Relaxed structures: TiSi2

In TiSi2, one Ti atom in 9 was replaced by Zr or Nb. All runs used one cell of 27 atoms, in which the atoms and the lattice relaxed.

TiSi2 (P3212), relaxed in r2SCAN:
{"group": "P3_212", "cell": {"a": 4.708, "c": 6.556}, "sites": [["Si", "3b", 0.0103, 0.5051, 0.5], ["Si", "3b", 0.1718, 0.3436, "5/6"], ["Ti", "3b", 0.3332, 0.1666, 0.5]]}

TiSi2 (P3212), relaxed in PBEsol:
{"group": "P3_212", "cell": {"a": 4.687, "c": 6.537}, "sites": [["Si", "3a", 0.0079, 0.504, 0], ["Si", "3a", 0.1707, 0.3413, "1/3"], ["Ti", "3a", 0.3332, 0.1666, 0]]}

Zr substituting for Ti in TiSi2 (P3212), 1 in 9, relaxed in r2SCAN:
27
Lattice="4.7521 0 6.5998 -2.3761 4.102 6.5998 -2.3761 -4.102 6.5998" pbc="T T T"
Si -1.153 -0.655 4.404
Si 1.159 0.664 4.407
Ti -1.185 2.058 4.397
Si 0 -1.275 6.6
Ti -2.373 0 6.596
Ti 2.373 0 6.603
Si 0 1.274 6.6
Ti -1.18 -2.067 8.792
Si 1.153 -0.655 8.796
Si -1.159 0.664 8.792
Si 3.592 0.67 8.802
Ti 1.185 2.058 8.803
Si -1.264 3.424 8.859
Si -1.112 -0.678 10.941
Si -3.64 0.672 10.949
Ti 1.192 -2.042 10.999
Si 1.16 0.67 10.998
Ti -1.196 2.035 11.008
Si 1.208 3.431 11.008
Si 2.329 -2.756 13.205
Si 0.048 -1.347 13.209
Zr -2.376 -0.002 13.2
Si 0.047 1.346 13.194
Si 2.328 2.755 13.19
Si 1.168 -0.671 15.391
Ti 1.184 2.06 15.4
Si -1.112 0.672 15.45

Zr substituting for Ti in TiSi2 (P3212), 1 in 9, relaxed in PBEsol:
27
Lattice="4.727 0 6.5794 -2.3637 4.0824 6.5796 -2.3637 -4.0824 6.5796" pbc="T T T"
Si -1.155 -0.659 4.39
Si 1.161 0.668 4.394
Ti -1.18 2.047 4.383
Si 0 -1.279 6.58
Ti -2.362 0.001 6.576
Ti 2.362 0.001 6.583
Si 0 1.279 6.58
Ti -1.174 -2.057 8.764
Si 1.155 -0.659 8.769
Si -1.162 0.668 8.765
Si 3.566 0.669 8.774
Ti 1.179 2.047 8.776
Si -1.245 3.404 8.831
Si -1.119 -0.679 10.908
Si -3.609 0.673 10.916
Ti 1.184 -2.032 10.966
Si 1.161 0.669 10.965
Ti -1.19 2.026 10.975
Si 1.194 3.411 10.976
Si 2.321 -2.734 13.162
Si 0.041 -1.349 13.166
Zr -2.364 -0.001 13.159
Si 0.042 1.348 13.156
Si 2.322 2.733 13.152
Si 1.169 -0.671 15.343
Si -1.118 0.673 15.403
Ti 1.178 2.05 15.352

Nb substituting for Ti in TiSi2 (P3212), 1 in 9, relaxed in r2SCAN:
27
Lattice="4.721 0 6.561 -2.3603 4.0828 6.5608 -2.3603 -4.0828 6.5608" pbc="T T T"
Si -1.144 -0.66 4.373
Si 1.145 0.663 4.371
Ti -1.183 2.039 4.379
Si 0 -1.316 6.561
Ti -2.352 0 6.56
Ti 2.352 0 6.562
Si 0 1.316 6.561
Ti -1.185 -2.039 8.743
Si 1.144 -0.66 8.749
Si 3.58 0.653 8.749
Ti 1.183 2.039 8.743
Si -1.145 0.663 8.751
Si -1.244 3.424 8.763
Ti 1.18 -2.041 10.929
Si -1.116 -0.659 10.919
Si -3.6 0.662 10.921
Si 1.141 0.653 10.934
Ti -1.175 2.044 10.94
Si 1.218 3.426 10.934
Si 2.343 -2.756 13.119
Si 0.017 -1.329 13.12
Nb -2.36 -0.002 13.122
Si 0.018 1.327 13.125
Si 2.344 2.754 13.124
Si 1.143 -0.657 15.31
Si -1.12 0.662 15.322
Ti 1.181 2.042 15.314

Nb substituting for Ti in TiSi2 (P3212), 1 in 9, relaxed in PBEsol:
27
Lattice="4.6995 0 6.5431 -2.3496 4.0643 6.543 -2.3496 -4.0643 6.543" pbc="T T T"
Si -1.147 -0.661 4.361
Si 1.149 0.665 4.36
Ti -1.177 2.03 4.366
Si 0 -1.318 6.543
Ti -2.342 0 6.542
Ti 2.342 0 6.544
Si 0 1.318 6.543
Ti -1.179 -2.03 8.719
Si 1.147 -0.661 8.725
Si -1.148 0.665 8.727
Si 3.556 0.655 8.725
Ti 1.177 2.03 8.72
Si -1.229 3.403 8.741
Ti 1.175 -2.031 10.9
Si -1.12 -0.661 10.888
Si -3.575 0.663 10.89
Si 1.144 0.655 10.904
Ti -1.171 2.034 10.91
Si 1.204 3.405 10.905
Si 2.334 -2.735 13.083
Si 0.015 -1.331 13.084
Nb -2.35 -0.002 13.086
Si 0.016 1.329 13.089
Si 2.335 2.734 13.088
Si 1.146 -0.66 15.268
Si -1.124 0.663 15.282
Ti 1.175 2.033 15.272
